Relaxed structures: R-3m BaGeF6(01-12) on Pbcn MgNb2O6(010)

2 cells of BaGeF6(01-12) on 1 of MgNb2O6(010), with [01-1-1] along [001]; the film is strained by +4.2% and −2.6% in the plane and −0.8% along its normal. The learned potential PET-MAD placed the film on the substrate, for up to three pairs of terminations. DFT then relaxed up to 6 Å on each side of the interface, with the rest of the substrate held and the rest of the film rigid, and the same atoms of each slab alone.

The interface (12 Ba, 72 F, 12 Ge, 14 Mg, 28 Nb and 84 O atoms), relaxed in r2SCAN+rVV10:
222
Lattice="5.0143 0 0 0 14.1566 0 0 0 51.84" pbc="T T F"
O 0.018 1.332 6.698
O 2.479 12.821 6.7
O 2.7 3.507 6.838
O 4.818 10.651 6.841
O 4.681 5.862 6.865
O 2.834 8.294 6.86
Mg 1.251 7.076 7.369
Nb 1.281 2.305 7.507
Nb 1.22 11.848 7.514
Nb 3.724 4.78 7.928
Nb 3.792 9.37 7.925
Mg 3.756 14.154 7.94
O 0.36 8.429 8.448
O 2.195 1.081 8.475
O 0.283 3.611 8.456
O 2.144 5.727 8.45
O 2.223 10.541 8.457
O 0.307 13.076 8.48
O 4.645 5.752 9.627
O 2.875 8.401 9.623
O 4.62 1.171 9.667
O 2.84 3.604 9.726
O 4.681 10.553 9.727
O 2.895 12.981 9.663
Mg 1.252 0 10.003
Nb 1.215 4.846 10.135
Nb 1.291 9.312 10.133
Nb 3.757 2.258 10.819
Nb 3.764 11.9 10.818
Mg 3.76 7.078 10.937
O 0.381 3.473 11.213
O 2.128 10.684 11.211
O 2.158 1.335 11.302
O 2.065 5.968 11.256
O 0.443 8.188 11.256
O 0.349 12.822 11.303
O 4.654 1.344 12.488
O 4.572 5.958 12.533
O 2.949 8.199 12.533
O 2.867 12.812 12.488
O 2.911 3.456 12.59
O 4.611 10.701 12.59
Mg 1.254 7.078 12.826
Nb 1.264 2.256 12.937
Nb 1.244 11.901 12.937
Nb 3.771 4.822 13.682
Nb 3.751 9.334 13.682
Mg 3.761 0 13.793
O 0.403 3.622 14.028
O 2.104 10.534 14.028
O 2.065 1.121 14.086
O 2.147 5.734 14.131
O 0.36 8.423 14.131
O 0.442 13.036 14.086
O 4.654 5.734 15.33
O 2.867 8.423 15.33
O 4.572 1.121 15.375
O 2.911 3.622 15.432
O 4.611 10.534 15.432
O 2.949 13.036 15.375
Mg 1.254 0 15.668
Nb 1.264 4.822 15.779
Nb 1.244 9.334 15.779
Nb 3.771 2.256 16.524
Nb 3.751 11.901 16.524
Mg 3.761 7.078 16.635
O 0.403 3.456 16.871
O 2.065 5.958 16.928
O 0.442 8.199 16.928
O 2.104 10.701 16.871
O 2.147 1.344 16.973
O 0.36 12.812 16.973
O 4.654 1.344 18.172
O 4.572 5.958 18.217
O 2.949 8.199 18.217
O 2.867 12.812 18.172
O 2.911 3.456 18.275
O 4.611 10.701 18.275
Mg 1.254 7.078 18.51
Nb 1.264 2.256 18.621
Nb 1.244 11.901 18.621
Nb 3.771 4.822 19.366
Nb 3.751 9.334 19.366
Mg 3.761 0 19.477
O 0.403 3.622 19.713
O 2.104 10.534 19.713
O 2.065 1.121 19.77
O 2.147 5.734 19.815
O 0.36 8.423 19.815
O 0.442 13.036 19.77
O 4.604 1.124 21.039
O 4.656 5.725 21.028
O 2.862 8.43 20.999
O 2.892 3.618 21.112
O 4.619 10.564 21.119
O 2.968 13.032 21.078
Nb 1.255 9.378 21.445
Mg 1.257 14.11 21.353
Nb 1.264 4.827 21.484
Nb 3.777 2.241 22.176
Mg 3.741 7.078 22.34
Nb 3.773 11.922 22.258
O 0.396 8.213 22.519
O 2.159 1.316 22.602
O 0.34 3.505 22.614
O 2.105 10.709 22.586
O 2.057 5.932 22.68
O 0.36 12.832 22.714
O 4.673 1.3 23.84
O 2.889 8.258 23.817
O 2.889 3.385 23.891
O 2.879 12.805 23.91
O 4.62 6.026 23.995
O 4.626 10.671 23.968
Mg 1.174 7.267 24.09
Nb 1.337 2.103 24.303
Nb 1.277 11.821 24.382
Nb 4.093 4.506 24.871
Nb 3.751 9.303 25.025
Mg 3.875 14.084 25.157
O 2.166 0.979 25.351
O 0.231 8.417 25.381
O 0.624 3.558 25.471
O 2.205 10.659 25.543
O 0.365 12.778 25.625
O 3.272 4.931 26.375
F 2.716 7.844 26.351
F 4.617 1.158 26.6
F 4.005 9.66 27.338
F 3.058 13.627 27.499
F 2.583 2.08 27.855
F 4.663 7.117 27.894
Ba 1.252 4.408 28.118
Ge 3.226 8.113 28.072
Ba 1.256 11.645 28.083
Ge 3.877 0.929 28.223
F 1.753 9.126 28.34
F 2.229 6.756 28.617
F 0.245 13.986 28.706
F 4.92 2.244 28.902
F 3.88 11.508 29.525
F 3.885 4.641 29.556
F 3.738 8.513 29.736
F 3.206 0.663 29.851
F 2.145 3.163 30.617
F 2.017 10.27 30.722
F 1.978 12.711 30.655
F 1.907 5.624 30.796
Ba 0.739 0.913 31.234
Ge 3.223 4.477 31.218
Ba 0.807 7.986 31.201
Ge 3.21 11.514 31.21
F 4.481 3.284 31.731
F 4.382 12.778 31.727
F 4.356 5.76 31.788
F 4.437 10.312 31.763
F 3.271 0.912 32.631
F 3.271 7.99 32.631
F 2.545 4.434 32.878
F 2.545 11.513 32.878
F 1.351 2.122 33.715
F 1.36 6.758 33.706
F 1.351 9.2 33.715
F 1.36 13.837 33.706
Ge 2.555 0.903 34.282
Ba 0.046 4.443 34.283
Ge 2.555 7.981 34.282
Ba 0.046 11.521 34.283
F 3.749 2.125 34.86
F 3.764 6.768 34.852
F 3.749 9.204 34.86
F 3.764 13.847 34.852
F 2.562 4.451 35.685
F 2.562 11.529 35.685
F 1.836 0.895 35.932
F 1.836 7.973 35.932
F 0.651 3.219 36.76
F 0.641 5.661 36.769
F 0.651 10.297 36.76
F 0.641 12.739 36.769
Ba 4.351 0.904 37.337
Ge 1.846 4.442 37.336
Ba 4.351 7.982 37.337
Ge 1.846 11.52 37.336
F 3.055 3.229 37.905
F 3.039 5.665 37.914
F 3.055 10.307 37.905
F 3.039 12.743 37.914
F 1.853 0.912 38.739
F 1.853 7.99 38.739
F 1.126 4.434 38.986
F 1.126 11.513 38.986
F 4.98 6.74 39.84
F 4.98 13.818 39.84
F 4.961 2.129 39.853
F 4.961 9.207 39.853
Ge 1.147 0.901 40.381
Ge 1.147 7.979 40.381
Ba 3.666 4.442 40.464
Ba 3.666 11.52 40.464
F 2.349 6.753 40.941
F 2.349 13.832 40.941
F 2.328 2.14 40.955
F 2.328 9.218 40.955
F 1.155 4.457 41.904
F 1.155 11.536 41.904
F 0.477 0.886 42.063
F 0.477 7.965 42.063
F 4.265 3.189 42.894
F 4.244 5.678 42.912
F 4.265 10.267 42.894
F 4.244 12.756 42.912
Ba 3.006 0.899 43.339
Ba 3.006 7.977 43.339
Ge 0.448 4.439 43.577
Ge 0.448 11.517 43.577
F 1.553 3.083 44.03
F 1.537 5.799 44.047
F 1.553 10.162 44.03
F 1.537 12.878 44.047
F 4.66 4.424 45.118
F 4.66 11.502 45.118

The strained slab of R-3m BaGeF6(01-12) alone (12 Ba, 72 F and 12 Ge atoms), relaxed in r2SCAN+rVV10:
96
Lattice="5.0143 0 0 0 14.1566 0 0 0 32" pbc="T T F"
F 4.745 0.922 6.72
F 4.744 8.002 6.719
F 2.843 2.25 7.832
F 2.866 6.619 7.813
F 2.843 9.329 7.832
F 2.868 13.696 7.813
Ge 3.957 0.902 8.268
Ge 3.958 7.98 8.267
Ba 1.401 4.441 8.493
Ba 1.402 11.519 8.493
F 0.143 2.151 8.942
F 0.168 6.745 8.924
F 0.143 9.23 8.942
F 0.167 13.824 8.924
F 3.93 4.455 9.749
F 3.93 11.534 9.749
F 3.261 0.883 9.945
F 3.26 7.962 9.945
F 2.077 3.201 10.859
F 2.055 5.665 10.87
F 2.078 10.28 10.859
F 2.055 12.743 10.87
Ba 0.743 0.901 11.354
Ge 3.259 4.441 11.429
Ba 0.743 7.98 11.354
Ge 3.259 11.519 11.429
F 4.458 3.214 11.957
F 4.438 5.682 11.968
F 4.457 10.291 11.958
F 4.438 12.761 11.968
F 3.278 0.909 12.823
F 3.278 7.987 12.823
F 2.551 4.431 13.07
F 2.551 11.509 13.07
F 1.357 2.118 13.907
F 1.367 6.755 13.898
F 1.357 9.197 13.907
F 1.367 13.833 13.898
Ge 2.562 0.9 14.474
Ba 0.053 4.44 14.475
Ge 2.562 7.978 14.474
Ba 0.053 11.518 14.475
F 3.771 6.765 15.043
F 3.771 13.843 15.043
F 3.755 2.122 15.052
F 3.755 9.2 15.052
F 2.568 4.448 15.877
F 2.568 11.526 15.877
F 1.842 0.892 16.124
F 1.842 7.97 16.124
F 0.657 3.216 16.952
F 0.648 5.657 16.961
F 0.657 10.294 16.952
F 0.648 12.736 16.961
Ba 4.358 0.901 17.529
Ge 1.852 4.439 17.528
Ba 4.358 7.979 17.529
Ge 1.852 11.517 17.528
F 3.062 3.226 18.097
F 3.046 5.661 18.105
F 3.062 10.304 18.097
F 3.046 12.739 18.105
F 1.859 0.909 18.93
F 1.859 7.987 18.93
F 1.133 4.431 19.178
F 1.133 11.509 19.178
F 4.967 2.125 20.045
F 4.986 6.736 20.032
F 4.967 9.204 20.045
F 4.986 13.815 20.032
Ge 1.153 0.897 20.573
Ge 1.153 7.976 20.573
Ba 3.672 4.439 20.655
Ba 3.672 11.517 20.655
F 2.334 2.136 21.147
F 2.355 6.75 21.133
F 2.334 9.215 21.147
F 2.355 13.828 21.133
F 1.161 4.454 22.096
F 1.161 11.532 22.096
F 0.484 0.883 22.255
F 0.484 7.961 22.255
F 4.271 3.186 23.085
F 4.251 5.674 23.104
F 4.271 10.264 23.085
F 4.251 12.753 23.104
Ba 3.012 0.896 23.531
Ba 3.012 7.974 23.531
Ge 0.454 4.436 23.769
Ge 0.454 11.514 23.769
F 1.559 3.08 24.222
F 1.543 5.796 24.238
F 1.559 10.158 24.222
F 1.543 12.874 24.238
F 4.666 4.421 25.31
F 4.666 11.499 25.31
